Relaxed structures from a DFT study of perovskite CaTiO3 with 2 Y for Ti and 1 O vacancy in 8 formula units; lowest arrangement found, stress-free

They can include metastable forms, forms that only their symmetry keeps from distorting, and reference structures, such as a clean host or a free molecule. Many lattices were held, and may come from another functional. Learned potentials proposed many of the starting structures, and made any amorphous part.

A crystal, started in the perovskite structure (8 Ca, 23 O, 6 Ti and 2 Y atoms), loosely relaxed in PBEsol with the lattice free:
39
Lattice="7.9399 -0.0026 0.0401 -0.0027 7.7298 -0.0719 0.04 -0.0718 7.8247" pbc="T T T"
O 1.752 1.691 0.096
Ca 7.841 3.581 0.31
Ca 0.192 -0.003 0.443
O 0.077 5.533 1.418
O 5.723 3.726 1.46
O 4.102 1.459 1.654
O 2.382 3.871 1.708
Y 5.863 5.843 1.868
Ti 5.838 1.911 1.987
Ti 1.969 2.046 1.992
O 0.147 2.333 2.226
Ti 1.849 5.843 2.154
O 1.621 -0.012 2.274
O 6.461 0.137 2.315
O 3.744 6.013 2.457
O 2.65 2.077 3.733
Ca 3.934 3.966 3.713
Ca 4.127 0.246 3.786
O 5.639 2.308 3.82
O 1.287 5.557 3.893
Ca 7.92 0.02 4.034
Ca 7.584 3.729 3.994
O 5.942 5.427 4.118
O 0.029 1.896 5.329
O 5.842 0.03 5.502
O 2.693 7.505 5.466
Y 2.15 2.019 5.806
O 2.646 4.228 5.796
Ti 6.246 5.778 5.944
Ti 1.889 5.926 5.938
Ti 6.1 1.802 6.044
O 6.497 3.949 6.23
O 0.056 6.346 6.166
O 4.303 2.108 6.422
O 5.248 5.994 7.507
Ca 3.869 0.085 7.648
O 2.271 6.083 7.717
O 6.577 1.528 7.81
Ca 3.961 3.994 7.775

A crystal, started in the perovskite structure (8 Ca, 23 O, 6 Ti and 2 Y atoms), loosely relaxed in PBEsol with the lattice free:
39
Lattice="7.6533 0.0715 0.0005 0.0716 7.9484 0.0216 0.0005 0.0215 7.757" pbc="T T T"
Ca 0.088 0.315 0.134
O 5.308 2.249 0.095
Ca 0.334 4.016 0.167
O 3.766 6.24 1.137
O 2.325 3.836 1.499
O 7.632 2.341 1.721
Ti 1.968 6.094 1.846
O 6.07 0.146 1.877
Ti 1.92 2.115 1.918
Ti 5.615 2.053 1.924
Y 5.789 5.96 1.93
O 0.238 5.341 2.185
O 1.661 7.923 2.201
O 3.778 1.638 2.28
O 5.402 3.875 2.456
O 2.681 5.797 3.598
Ca 7.577 0.28 3.75
O 1.661 2.364 3.832
Ca 7.384 3.801 3.814
Ca 3.399 0.13 3.936
Ca 3.625 3.713 3.918
O 6.001 1.82 4.009
O 7.183 6.015 4.765
O 1.533 0.214 5.357
O 5.342 3.962 5.535
O 3.777 1.698 5.608
Y 1.757 6.017 5.624
Ti 5.667 2.186 5.815
Ti 1.815 2.041 5.879
O 4.009 6.461 5.866
Ti 5.82 6.222 6.03
O 2.181 3.912 6.069
O 7.591 2.429 6.179
O 6.104 8.007 6.375
Ca 3.892 0.26 7.636
Ca 3.943 4.223 7.615
O 6.123 5.43 7.635
O 2.033 1.625 7.739
O 1.333 6.249 7.723

A crystal, started in the perovskite structure (8 Ca, 23 O, 6 Ti and 2 Y atoms), loosely relaxed in PBEsol with the lattice free:
39
Lattice="7.7492 -0.0094 -0.0021 -0.0095 7.9545 -0.0773 -0.0022 -0.077 7.6449" pbc="T T T"
O 1.591 1.581 0.003
O 6.024 1.695 -0.008
O 2.74 6.164 0.023
Ca 7.701 3.611 0.127
Ca 7.667 0.074 0.397
O 0.262 5.734 1.066
O 2.342 3.774 1.477
O 5.513 3.857 1.584
O 3.878 1.543 1.748
Ti 2 6.029 1.81
Ti 1.939 2.044 1.875
Ti 5.736 1.994 1.973
Y 5.981 5.954 1.989
O 0.024 2.302 2.124
O 1.647 7.864 2.115
O 6.225 0.16 2.256
O 3.882 6.175 2.435
Ca 3.685 3.975 3.448
O 1.661 5.294 3.547
Ca 3.745 0.209 3.681
O 2.154 2.2 3.802
O 5.466 2.367 3.845
Ca 0.092 0.124 3.873
Ca 0.021 3.669 4.067
O 6.821 5.903 4.19
O 3.996 5.345 5.291
O 2.003 0.011 5.364
O 5.378 0.04 5.382
O 7.628 1.72 5.424
Ti 5.78 1.793 5.709
Y 1.942 5.834 5.653
Ti 5.708 5.763 5.687
Ti 1.955 1.917 5.806
O 1.465 3.744 6.04
O 3.786 2.124 6.111
O 6.148 4.004 6.086
O 5.768 6.441 7.403
Ca 3.985 0.067 7.537
Ca 3.94 3.987 7.502

A crystal, started in the perovskite structure (8 Ca, 23 O, 6 Ti and 2 Y atoms), relaxed in PBEsol with the lattice free:
39
Lattice="7.7403 0.0004 -0.0314 -0.0008 8.0074 -0.0064 -0.0314 -0.006 7.7103" pbc="T T T"
O 6.292 1.743 -0.026
O 2.287 5.885 0.01
O 5.507 5.636 0.223
O 1.667 0.07 1.496
O 4.162 2.4 1.542
O 0.044 5.765 1.644
Y 1.891 2.2 1.827
Ti 5.886 1.796 1.937
Ti 1.849 6.099 1.866
Ti 5.695 6.249 1.949
O 6.406 7.994 2.043
O 7.451 2.772 2.12
O 3.964 6.807 2.132
O 2.299 4.367 2.389
O 5.8 5.226 3.496
O 5.442 1.815 3.788
Ca 3.982 3.639 3.833
Ca 0.237 4.27 3.801
O 2.194 1.828 3.942
O 1.575 6.528 3.897
Ca 3.654 0.132 4.038
Ca 0.127 0.337 4.04
O -0.013 2.429 5.367
O 2.351 4.198 5.36
O 6.255 0.02 5.599
Y 5.714 5.903 5.64
Ti 1.934 5.942 5.689
O 3.7 6.641 5.675
Ti 1.744 2.061 5.816
Ti 5.708 1.865 5.87
O 5.414 3.752 5.918
O 1.509 0.252 6.137
O 3.866 1.637 6.11
O 0.097 5.654 6.094
O 1.678 2.83 7.508
Ca 3.692 3.982 7.508
Ca 7.422 3.967 7.618
Ca 7.646 7.711 7.624
Ca 3.456 7.862 7.622

A crystal, started in the perovskite structure (8 Ca, 23 O, 6 Ti and 2 Y atoms), relaxed in r2SCAN+rVV10 with the lattice free:
39
Lattice="7.7552 -0.0028 -0.0323 -0.0041 8.0176 -0.0107 -0.0323 -0.0102 7.7229" pbc="T T T"
O 2.283 5.902 0.005
O 5.515 5.655 0.224
O 1.659 0.065 1.51
O 4.167 2.362 1.528
O 0.047 5.759 1.649
Y 1.886 2.2 1.829
Ti 5.895 1.788 1.938
Ti 1.849 6.109 1.873
Ti 5.702 6.256 1.953
O 6.423 7.997 2.047
O 7.454 2.772 2.119
O 3.974 6.826 2.134
O 2.327 4.373 2.368
O 5.802 5.221 3.49
O 5.451 1.821 3.788
Ca 3.984 3.643 3.845
Ca 0.233 4.273 3.813
O 2.189 1.835 3.949
O 1.577 6.525 3.897
Ca 3.667 0.139 4.049
Ca 0.132 0.332 4.035
O -0.016 2.432 5.379
O 2.351 4.203 5.374
O 6.257 0.016 5.595
Y 5.718 5.906 5.642
Ti 1.937 5.948 5.703
O 3.701 6.642 5.677
Ti 1.745 2.061 5.825
Ti 5.724 1.864 5.876
O 5.424 3.75 5.936
O 1.513 0.252 6.144
O 3.875 1.637 6.112
O 0.094 5.659 6.09
O 1.675 2.822 7.518
Ca 3.692 3.987 7.534
Ca 7.431 3.967 7.627
Ca 7.657 7.702 7.628
Ca 3.474 7.882 7.639
O 6.274 1.719 7.691

A crystal, started in the perovskite structure (8 Ca, 23 O, 6 Ti and 2 Y atoms), relaxed in LDA with the lattice free:
39
Lattice="7.6285 -0.0065 -0.035 -0.008 7.9318 -0.0089 -0.0349 -0.0085 7.6322" pbc="T T T"
O 6.201 1.69 -0.025
O 2.261 5.832 0.008
O 5.407 5.591 0.202
O 1.637 0.066 1.475
O 4.088 2.366 1.51
O 0.025 5.706 1.623
Y 1.848 2.179 1.795
Ti 5.799 1.766 1.902
Ti 1.841 6.047 1.858
Ti 5.628 6.166 1.925
O 6.315 7.904 2.034
O 7.329 2.761 2.093
O 3.889 6.731 2.112
O 2.266 4.32 2.373
O 5.706 5.132 3.451
O 5.349 1.783 3.75
Ca 3.917 3.584 3.794
Ca 0.249 4.227 3.773
O 2.144 1.809 3.896
O 1.542 6.471 3.851
Ca 3.601 0.136 3.983
Ca 0.133 0.345 3.991
O 7.595 2.393 5.272
O 2.318 4.161 5.303
O 6.172 0.009 5.529
Y 5.618 5.838 5.559
Ti 1.901 5.9 5.642
O 3.641 6.611 5.616
Ti 5.647 1.841 5.787
Ti 1.738 2.032 5.766
O 5.336 3.709 5.873
O 3.783 1.635 6.042
O 0.084 5.6 6.049
O 1.48 0.235 6.082
O 1.626 2.829 7.425
Ca 3.63 3.941 7.426
Ca 7.283 3.928 7.538
Ca 7.516 7.598 7.541
Ca 3.42 7.79 7.551
